Crystal record: MgNbPBr (Pmm2)

This crystal was derived from MgVPBr (Pmm2; itself a randomly generated crystal) by replacing V by Nb.

How was it computed?
The geometry is from PBEsol (VASP, 500 eV cutoff) under symmetry constraints. Single-point runs followed with r2SCAN (VASP).

Computing times, on virtual CPUs of a shared server
Method | k-points | One run
PBEsol (VASP) | 10×9×7 | 1.7 min on 1 CPU
r2SCAN (VASP) | 10×9×7 | 5 min on 1 CPU
One run is the wall time to compute the 4-atom cell from scratch, at fixed geometry with those k-points, plus any analysis of its bands, orbitals and charges, which differs between methods.

The cell's proportions changed by 35% as it relaxed. A machine-learned potential finds that this structure, once disturbed, distorts and gains at least 291 meV per atom. The density of states is a broadened average over interpolated bands, and can be 20% or more from the value at the Fermi level itself. The formation energy's elemental references include the Br2 molecule and orthorhombic P. The Fermi velocity is from interpolated bands, which at times puts it 10 to 20% too low.

Where are the atoms?
The crystal is orthorhombic (Pmm2). Its primitive cell in POSCAR format:
MgNbPBr
1.0
4.1227 0 0
0 3.6383 0
0 0 6.4151
Mg P Nb Br
1 1 1 1
Direct
0 0 0.4633
0 0.5 0.7097
0.5 0.5 0.8795
0.5 0 0.1837

What does the calculation predict?
Method | Formation energy (eV/atom) | Volume per atom (Å³) | Density of states at E_F (states/eV per atom) | Mean Fermi velocity (10⁵ m/s)
PBEsol | −0.139 | 24.06 | 0.64 | 3.5
r2SCAN | n/a | n/a | 0.51 | 3.9

It has no band gap in PBEsol, and the states at the Fermi level are mainly Nb d. The machine-learned potential MACE-MPA-0 has no result, as it relaxes the crystal to another structure.